Relaxed structures: R-3m Bi3Se4(0001) on P41212 TeO2(101)

8 cells of Bi3Se4(0001) on 3 of TeO2(101), with [1-210] along [10-1]; the film is strained by +3.7% and −4.4% in the plane and +1.1% along its normal. The learned potential PET-MAD placed the film on the substrate, for up to three pairs of terminations. DFT then relaxed up to 6 Å on each side of the interface, with the rest of the substrate held and the rest of the film rigid, and the same atoms of each slab alone.

The interface (24 Bi, 120 O, 32 Se and 60 Te atoms), relaxed in r2SCAN+rVV10:
236
Lattice="0 8.9761 0 -14.3277 0 0 0 0 46.08" pbc="T T F"
O -10.459 0.232 7.089
O -5.684 0.232 7.089
O -0.908 0.232 7.089
Te -9.595 7.467 7.191
Te -4.819 7.467 7.191
Te -0.043 7.467 7.191
O -13.607 5.413 7.332
O -8.831 5.413 7.332
O -4.055 5.413 7.332
O -10.3 2.971 7.59
O -5.524 2.971 7.59
O -0.748 2.971 7.59
Te -11.651 1.696 7.92
Te -6.876 1.696 7.92
Te -2.1 1.696 7.92
O -10.955 6.709 8.269
O -6.179 6.709 8.269
O -1.404 6.709 8.269
O -13.293 8.15 8.678
O -8.517 8.15 8.678
O -3.741 8.15 8.678
Te -14.157 4.393 8.814
Te -9.381 4.393 8.814
Te -4.606 4.393 8.814
O -12.764 3.124 9.07
O -7.988 3.124 9.07
O -3.212 3.124 9.07
O -11.216 1.051 9.657
O -6.44 1.051 9.657
O -1.664 1.051 9.657
O -12.707 5.573 9.961
O -7.931 5.573 9.961
O -3.155 5.573 9.961
Te -12.056 7.318 9.952
Te -7.28 7.318 9.952
Te -2.504 7.318 9.952
Te -9.642 1.395 11.101
Te -4.866 1.395 11.101
Te -0.091 1.395 11.101
O -10.198 3.183 11.313
O -5.422 3.183 11.313
O -0.646 3.183 11.313
O -13.669 7.744 11.262
O -8.893 7.744 11.262
O -4.117 7.744 11.262
O -10.7 5.796 11.82
O -5.924 5.796 11.82
O -1.148 5.796 11.82
Te -11.831 4.29 12.122
Te -7.055 4.29 12.122
Te -2.279 4.29 12.122
O -10.784 0.507 12.325
O -6.008 0.507 12.325
O -1.233 0.507 12.325
O -13.172 1.86 12.745
O -8.396 1.86 12.745
O -3.62 1.86 12.745
Te -14.218 7.053 12.948
Te -9.443 7.053 12.948
Te -4.667 7.053 12.948
O -13.095 5.567 13.235
O -8.319 5.567 13.235
O -3.543 5.567 13.235
O -11.283 3.693 13.824
O -6.507 3.693 13.824
O -1.731 3.693 13.824
O -12.596 8.14 13.759
O -7.82 8.14 13.759
O -3.044 8.14 13.759
Te -12.049 0.957 13.959
Te -7.273 0.957 13.959
Te -2.497 0.957 13.959
Te -9.661 3.952 15.155
Te -4.885 3.952 15.155
Te -0.109 3.952 15.155
O -13.671 1.215 15.29
O -8.895 1.215 15.29
O -4.119 1.215 15.29
O -10.208 5.744 15.356
O -5.432 5.744 15.356
O -0.656 5.744 15.356
O -10.707 8.317 15.879
O -5.931 8.317 15.879
O -1.155 8.317 15.879
Te -11.831 6.831 16.166
Te -7.055 6.831 16.166
Te -2.279 6.831 16.166
O -10.784 3.049 16.369
O -6.008 3.049 16.369
O -1.233 3.049 16.369
O -13.172 4.401 16.789
O -8.396 4.401 16.789
O -3.62 4.401 16.789
Te -14.218 0.618 16.992
Te -9.443 0.618 16.992
Te -4.667 0.618 16.992
O -13.095 8.109 17.279
O -8.319 8.109 17.279
O -3.543 8.109 17.279
O -12.596 1.705 17.802
O -7.82 1.705 17.802
O -3.044 1.705 17.802
O -11.283 6.234 17.868
O -6.507 6.234 17.868
O -1.731 6.234 17.868
Te -12.049 3.498 18.003
Te -7.273 3.498 18.003
Te -2.497 3.498 18.003
Te -9.661 6.493 19.199
Te -4.885 6.493 19.199
Te -0.109 6.493 19.199
O -13.671 3.756 19.334
O -8.895 3.756 19.334
O -4.119 3.756 19.334
O -10.208 8.285 19.399
O -5.432 8.285 19.399
O -0.656 8.285 19.399
O -10.707 1.882 19.923
O -5.931 1.882 19.923
O -1.155 1.882 19.923
Te -11.831 0.396 20.21
Te -7.055 0.396 20.21
Te -2.279 0.396 20.21
O -10.784 5.59 20.413
O -6.008 5.59 20.413
O -1.233 5.59 20.413
O -13.172 6.942 20.833
O -8.396 6.942 20.833
O -3.62 6.942 20.833
Te -14.216 3.163 21.056
Te -9.441 3.167 21.056
Te -4.668 3.169 21.056
O -13.096 1.655 21.347
O -8.318 1.657 21.345
O -3.539 1.663 21.341
O -7.807 4.26 21.849
O -12.591 4.263 21.855
O -3.039 4.267 21.859
O -11.276 8.694 21.891
O -6.501 8.69 21.886
O -1.737 8.698 21.899
Te -12.036 6.049 22.049
Te -7.261 6.05 22.046
Te -2.481 6.052 22.047
Te -9.657 0.135 23.174
Te -4.867 0.137 23.159
Te -0.133 0.13 23.213
O -10.308 1.871 23.211
O -5.537 1.869 23.185
O -0.771 1.871 23.238
O -13.61 6.364 23.5
O -8.856 6.352 23.455
O -4.043 6.384 23.496
O -10.438 4.33 24.114
O -5.627 4.321 24.094
O -0.872 4.338 24.108
Te -6.996 3.039 24.34
Te -11.79 3.034 24.367
Te -2.244 3.062 24.375
O -10.865 8.256 24.446
O -6.075 8.265 24.429
O -1.34 8.274 24.497
O -3.785 0.711 24.841
O -13.343 0.666 24.897
O -8.55 0.68 24.868
Te -14.042 5.733 25.235
Te -9.252 5.747 25.207
Te -4.501 5.759 25.225
O -7.946 4.434 25.546
O -12.749 4.407 25.59
O -3.172 4.47 25.586
O -11.229 2.023 25.838
O -6.446 2.038 25.826
O -1.705 2.067 25.865
Te -11.96 8.89 25.924
Te -7.165 8.914 25.901
O -12.767 7.134 26.025
O -7.976 7.149 25.957
Te -2.458 8.948 25.953
O -3.295 7.205 26.053
Se -4.22 1.112 28.872
Se -7.762 3.476 28.926
Se -0.577 3.537 28.855
Se -4.213 5.627 28.906
Se -11.311 5.706 28.933
Se -0.578 7.962 28.92
Se -11.326 1.255 29.055
Se -7.819 7.982 29.091
Bi -2.953 3.497 30.262
Bi -13.716 5.665 30.309
Bi -2.984 7.975 30.304
Bi -13.743 1.235 30.352
Bi -6.564 1.193 30.375
Bi -10.114 3.515 30.373
Bi -6.552 5.609 30.368
Bi -10.195 7.948 30.448
Se -1.959 5.627 32.236
Se -9.096 1.216 32.303
Se -1.967 1.162 32.252
Se -12.704 3.483 32.268
Se -5.508 3.48 32.283
Se -9.103 5.7 32.309
Se -12.729 8.005 32.281
Se -5.511 7.962 32.287
Bi -11.519 1.212 33.914
Bi -4.356 1.212 33.914
Bi -7.938 3.456 33.914
Bi -0.774 3.456 33.914
Bi -11.519 5.7 33.914
Bi -4.356 5.7 33.914
Bi -7.938 7.944 33.914
Bi -0.774 7.944 33.914
Se -13.998 1.21 35.555
Se -6.834 1.21 35.555
Se -10.416 3.454 35.555
Se -3.252 3.454 35.555
Se -13.998 5.698 35.555
Se -6.834 5.698 35.555
Se -10.416 7.942 35.555
Se -3.252 7.942 35.555
Bi -9.317 1.204 37.557
Bi -2.153 1.204 37.557
Bi -12.899 3.448 37.557
Bi -5.735 3.448 37.557
Bi -9.317 5.692 37.557
Bi -2.153 5.692 37.557
Bi -12.899 7.936 37.557
Bi -5.735 7.936 37.557
Se -11.761 1.202 38.958
Se -4.598 1.202 38.958
Se -8.18 3.446 38.958
Se -1.016 3.446 38.958
Se -11.761 5.69 38.958
Se -4.598 5.69 38.958
Se -8.18 7.934 38.958
Se -1.016 7.934 38.958

The strained slab of R-3m Bi3Se4(0001) alone (24 Bi and 32 Se atoms), relaxed in r2SCAN+rVV10:
56
Lattice="0 8.9761 0 -14.3277 0 0 0 0 24" pbc="T T F"
Se -11.364 1.212 7.028
Se -4.2 1.212 7.027
Se -7.782 3.461 7.027
Se -0.618 3.464 7.027
Se -11.364 5.701 7.027
Se -4.2 5.701 7.027
Se -7.782 7.949 7.028
Se -0.618 7.951 7.027
Bi -13.737 1.205 8.435
Bi -6.573 1.206 8.435
Bi -10.155 3.452 8.435
Bi -2.991 3.454 8.434
Bi -13.737 5.693 8.435
Bi -6.573 5.693 8.434
Bi -10.155 7.94 8.434
Bi -2.991 7.942 8.434
Se -9.129 1.21 10.361
Se -1.965 1.211 10.362
Se -12.711 3.459 10.362
Se -5.547 3.458 10.361
Se -9.129 5.698 10.362
Se -1.966 5.698 10.362
Se -12.711 7.949 10.362
Se -5.547 7.946 10.361
Bi -11.537 1.206 11.997
Bi -4.373 1.206 11.997
Bi -7.955 3.45 11.997
Bi -0.791 3.45 11.997
Bi -11.537 5.694 11.997
Bi -4.373 5.694 11.997
Bi -7.955 7.938 11.997
Bi -0.791 7.938 11.997
Se -14.016 1.204 13.638
Se -6.852 1.204 13.638
Se -10.434 3.448 13.638
Se -3.27 3.448 13.638
Se -14.016 5.692 13.638
Se -6.852 5.692 13.638
Se -10.434 7.936 13.638
Se -3.27 7.936 13.638
Bi -9.335 1.198 15.64
Bi -2.171 1.198 15.64
Bi -12.917 3.442 15.64
Bi -5.753 3.442 15.64
Bi -9.335 5.686 15.64
Bi -2.171 5.686 15.64
Bi -12.917 7.93 15.64
Bi -5.753 7.93 15.64
Se -11.779 1.196 17.041
Se -4.615 1.196 17.041
Se -8.197 3.44 17.041
Se -1.034 3.44 17.041
Se -11.779 5.684 17.041
Se -4.615 5.684 17.041
Se -8.197 7.928 17.041
Se -1.034 7.928 17.041
